Relaxed structures: ZrI4

One point defect at a time was put into ZrI4: Zr vacancy; I vacancy (site 3 of 4). The perfect cell has 40 atoms. Its lattice was held, and the atoms relaxed.

ZrI4 (C2/c), relaxed in r2SCAN+D3(BJ):
{"group": "C2/c", "cell": {"a": 11.9, "b": 11.912, "c": 13.026, "beta": 116.33}, "sites": [["I", "8f", 0.0532, 0.3662, 0.6149], ["I", "8f", 0.0633, 0.1161, 0.1198], ["I", "8f", 0.174, 0.1171, 0.8697], ["I", "8f", 0.1895, 0.3758, 0.3643], ["Zr", "8f", 0.0778, 0.1395, 0.6247]]}

ZrI4 (C2/c), relaxed in rVV10:
{"group": "C2/c", "cell": {"a": 11.812, "b": 11.817, "c": 12.998, "beta": 116.58}, "sites": [["I", "8f", 0.0547, 0.3732, 0.617], ["I", "8f", 0.0648, 0.1183, 0.1231], ["I", "8f", 0.1787, 0.1188, 0.8731], ["I", "8f", 0.1845, 0.3748, 0.366], ["Zr", "8f", 0.0796, 0.1422, 0.6248]]}

A neutral Zr vacancy in ZrI4 (C2/c), 40-atom cell, relaxed in r2SCAN+D3(BJ):
39
Lattice="11.9004 0 -0.0248 0 -11.9121 0 -0.197 5.956 -11.6744" pbc="T T T"
I 5.718 -4.291 -10.385
I 11.65 1.672 -10.368
I -0.146 -4.486 -10.284
I 5.857 1.462 -10.275
Zr 0.003 4.369 -10.275
Zr 5.95 -1.593 -10.191
I 2.71 4.514 -10.19
I 8.874 4.643 -10.198
I 2.959 -1.235 -10.075
I 8.658 -1.405 -10.037
I 5.909 -7.363 -7.457
I 11.653 -7.275 -7.427
I 2.879 -4.485 -7.411
I -0.015 -1.458 -7.423
Zr 8.62 -7.527 -7.334
I 8.76 -4.501 -7.261
I 5.693 -1.425 -7.325
I 2.873 1.4 -7.267
Zr 2.682 -1.792 -7.179
I 8.853 1.677 -7.176
I 8.891 -7.268 -4.479
I 2.927 -1.748 -4.461
I 8.798 -1.523 -4.519
Zr 9.024 -4.226 -4.398
I 3.095 1.923 -4.404
I 6.007 -4.534 -4.32
I 11.723 -4.451 -4.28
I 0 1.627 -4.308
I 5.872 1.737 -4.279
I 8.941 -10.368 -1.648
I 3.037 -4.53 -1.555
Zr 11.652 -10.095 -1.471
I 8.765 -4.469 -1.539
Zr 5.736 -4.248 -1.455
I 11.856 -1.244 -1.47
I 2.773 -10.176 -1.422
I 5.935 -7.275 -1.382
I 5.916 -1.541 -1.386
I 11.773 -7.392 -1.307

A neutral Zr vacancy in ZrI4 (C2/c), 40-atom cell, relaxed in rVV10:
39
Lattice="11.8119 0 -0.0663 0 -11.8174 0 -0.1548 5.9087 -11.6232" pbc="T T T"
I 5.707 -4.337 -10.321
I 11.611 1.577 -10.322
I -0.117 -4.426 -10.204
Zr 5.954 -1.608 -10.167
I 5.844 1.48 -10.223
Zr 0.057 4.304 -10.231
I 2.791 4.48 -10.177
I 8.803 4.585 -10.223
I 8.69 -1.405 -10.056
I 2.926 -1.248 -10.07
I 5.821 -7.337 -7.408
I 11.632 -7.237 -7.395
I -0.064 -1.451 -7.37
Zr 8.563 -7.499 -7.331
I 2.887 -4.505 -7.34
I 8.717 -4.439 -7.301
I 5.71 -1.405 -7.274
I 2.867 1.415 -7.348
I 8.82 1.582 -7.198
Zr 2.662 -1.778 -7.132
I 8.844 -7.232 -4.455
I 8.763 -1.429 -4.508
I 5.94 -4.483 -4.369
Zr 8.993 -4.164 -4.412
I 2.903 -1.682 -4.39
I 3.141 2.002 -4.429
I 11.719 -4.419 -4.325
I -0.019 1.63 -4.338
I 5.968 1.694 -4.273
I 8.818 -10.283 -1.652
I 2.942 -4.489 -1.554
Zr 11.567 -9.992 -1.516
I 8.733 -4.415 -1.527
Zr 5.667 -4.185 -1.48
I 11.767 -1.274 -1.543
I 2.79 -10.105 -1.376
I 11.699 -7.262 -1.374
I 5.878 -7.25 -1.436
I 5.86 -1.45 -1.431

A neutral I vacancy (site 3 of 4) in ZrI4 (C2/c), 40-atom cell, spin-polarized, relaxed in r2SCAN+D3(BJ):
39
Lattice="11.9004 0 -0.0248 0 -11.9121 0 -0.197 5.956 -11.6744" pbc="T T T"
I 5.768 -4.323 -10.404
I -0.104 -4.589 -10.294
I 5.831 1.416 -10.319
I 11.694 1.552 -10.325
Zr 5.993 -1.633 -10.166
I 2.966 -1.399 -10.161
Zr -0.039 4.26 -10.195
I 8.905 4.46 -10.157
I 8.689 -1.382 -10.147
I 2.691 4.47 -10.087
I 8.882 -4.477 -7.618
I 5.919 -7.258 -7.384
I 11.681 -7.334 -7.359
I -0.023 -1.45 -7.415
Zr 2.674 -1.643 -7.293
I 5.737 -1.379 -7.344
Zr 8.638 -7.431 -7.18
I 2.925 -4.34 -7.171
I 2.857 1.391 -7.236
I 8.806 1.709 -7.143
Zr 9.029 -4.475 -4.874
I 2.852 -7.544 -4.477
I 8.744 -1.776 -4.441
I 2.959 -1.381 -4.443
Zr 3.1 1.668 -4.372
I 8.884 -7.346 -4.323
I 11.677 -4.529 -4.262
I 0.071 1.381 -4.323
I 6.058 -4.615 -4.199
I 5.803 1.486 -4.236
I 8.986 -10.473 -1.602
I 2.769 -4.432 -1.57
I 2.83 -10.54 -1.519
Zr 11.693 -10.292 -1.489
I 5.984 -7.24 -1.404
Zr 5.411 -4.36 -1.421
I 6.078 -1.742 -1.371
I 11.828 -1.41 -1.422
I 0.017 -7.583 -1.338

A neutral I vacancy (site 3 of 4) in ZrI4 (C2/c), 40-atom cell, spin-polarized, relaxed in rVV10:
39
Lattice="11.8119 0 -0.0663 0 -11.8174 0 -0.1548 5.9087 -11.6232" pbc="T T T"
I 5.759 -4.374 -10.365
I 5.863 1.43 -10.271
I 11.638 1.46 -10.298
I -0.065 -4.524 -10.21
I 2.949 -1.402 -10.171
I 8.733 -1.399 -10.155
Zr 0.012 4.195 -10.152
I 8.831 4.401 -10.182
Zr 6.009 -1.654 -10.147
I 2.768 4.423 -10.068
I 8.828 -4.437 -7.63
I 5.829 -7.252 -7.366
I -0.065 -1.443 -7.36
I 11.647 -7.304 -7.328
Zr 2.66 -1.658 -7.276
I 5.759 -1.388 -7.298
I 2.87 1.408 -7.253
Zr 8.573 -7.426 -7.181
I 2.916 -4.384 -7.176
I 8.768 1.594 -7.139
Zr 8.985 -4.379 -4.861
I 2.852 -7.404 -4.445
I 8.705 -1.662 -4.402
I 2.952 -1.396 -4.401
Zr 3.114 1.686 -4.363
I 8.838 -7.29 -4.294
I 5.977 -4.536 -4.271
I 11.669 -4.46 -4.292
I 0.049 1.391 -4.343
I 5.844 1.486 -4.25
I 8.858 -10.374 -1.6
I 2.853 -10.437 -1.482
Zr 11.593 -10.176 -1.523
I 5.961 -7.202 -1.465
I 2.709 -4.39 -1.548
I 11.737 -1.422 -1.496
I 0.011 -7.437 -1.355
Zr 5.379 -4.293 -1.449
I 6.03 -1.639 -1.401
